Relaxed point defects in ZnHf4N3 (P63/mmc)

Each is one defect in a periodic cell, named by the atoms that it adds and removes. Nearby atoms may have rearranged, and its site needn't be the most stable one. Unless it was free, the lattice is the bulk crystal's, which may come from another functional.

Cl in place of one N atom (ClHf56N41Zn14), relaxed in r2SCAN:
112
Lattice="-8.0186 -2.7777 0 6.4149 -5.5555 0 0 0 24.2876" pbc="T T T"
N -1.599 -8.329 0.001
N -3.204 -5.558 0.001
N -0.002 -5.553 0.001
N 3.215 -5.551 0.006
N -4.814 -2.773 0.006
N -1.602 -2.782 0.006
N 1.606 -2.776 0.011
Hf -1.601 -6.48 1.351
Hf 1.604 -6.482 1.355
Hf -6.412 -3.701 1.357
Hf -3.203 -3.703 1.355
Hf 0.001 -3.703 1.357
Hf 3.21 -3.703 1.357
Hf -1.602 -0.922 1.355
N 0.001 -7.405 2.601
N -4.81 -4.629 2.6
N -1.602 -4.63 2.601
N 1.606 -4.627 2.6
N 4.815 -4.628 2.601
N -3.205 -1.851 2.598
N 0.003 -1.851 2.6
Hf -3.206 -5.554 3.869
Hf 0.003 -5.554 3.869
Hf 3.21 -5.555 3.864
Hf -8.016 -2.778 3.869
Hf -4.808 -2.776 3.864
Hf -1.602 -2.776 3.864
Hf 1.606 -2.776 3.87
Zn -1.601 -6.48 6.058
Zn 1.613 -6.487 6.063
Zn -6.402 -3.701 6.065
Zn -3.203 -3.693 6.063
Zn -0.004 -3.694 6.065
Zn 3.206 -3.712 6.065
Zn -1.611 -0.927 6.063
Hf -1.603 -8.325 8.252
Hf -3.198 -5.557 8.252
Hf -0.004 -5.559 8.252
Hf 3.209 -5.554 8.263
Hf -4.809 -2.777 8.263
Hf -1.601 -2.776 8.263
Hf 1.606 -2.777 8.266
N 0.004 -7.404 9.522
N -4.813 -4.625 9.504
N -1.604 -4.628 9.522
N 1.611 -4.626 9.504
N 4.814 -4.631 9.522
N -3.205 -1.851 9.506
N 0.002 -1.856 9.504
Hf -1.602 -6.48 10.785
Hf 1.611 -6.462 10.77
Hf -6.426 -3.71 10.762
Hf -3.223 -3.707 10.77
Hf 0.016 -3.71 10.762
Hf 3.21 -3.687 10.762
Hf -1.588 -0.938 10.77
N -1.593 -8.321 12.142
N -3.2 -5.567 12.142
N -0.012 -5.552 12.142
N 3.19 -5.56 12.111
N -4.794 -2.791 12.111
N -1.597 -2.757 12.111
N 1.606 -2.777 12.126
Hf 0.133 -7.474 13.375
Hf 4.689 -4.708 13.375
Hf -1.608 -4.481 13.375
Hf -4.79 -4.647 13.484
Hf 1.581 -4.635 13.484
Hf -3.205 -1.851 13.498
Hf 0.009 -1.825 13.484
N 1.566 -6.464 14.748
N -6.424 -3.672 14.724
N -3.2 -3.745 14.748
N -0.019 -3.727 14.724
N 3.241 -3.708 14.724
N -1.568 -0.899 14.748
Cl -1.601 -6.48 14.938
Hf 1.606 -2.777 15.933
Hf 3.219 -5.561 15.963
Hf -4.808 -2.765 15.962
Hf -1.612 -2.782 15.962
Hf -3.418 -5.461 16.271
Hf 0.19 -5.417 16.272
Hf 0.027 -0.23 16.272
Zn -5.23 -4.404 18.244
Zn 2.012 -4.376 18.244
Zn 0.018 -2.328 18.244
Zn -3.205 -1.851 18.207
Zn 0.153 -7.396 18.257
Zn 4.747 -4.764 18.257
Zn -1.686 -4.503 18.257
Hf -3.244 -5.563 20.353
Hf 0.014 -5.516 20.352
Hf 0.029 -0.028 20.352
Hf 3.204 -5.574 20.47
Hf -4.789 -2.772 20.47
Hf -1.615 -2.762 20.47
Hf 1.606 -2.776 20.509
N -1.602 -6.48 21.643
N 1.581 -6.473 21.704
N -6.412 -3.688 21.722
N -3.199 -3.728 21.705
N -0.01 -3.709 21.722
N 3.222 -3.71 21.722
N -1.583 -0.907 21.705
Hf -0.003 -7.398 22.932
Hf -1.606 -4.637 22.932
Hf 4.824 -4.628 22.933
Hf -4.8 -4.626 22.958
Hf 1.604 -4.637 22.958
Hf -3.205 -1.851 22.955
Hf -0.004 -1.844 22.958
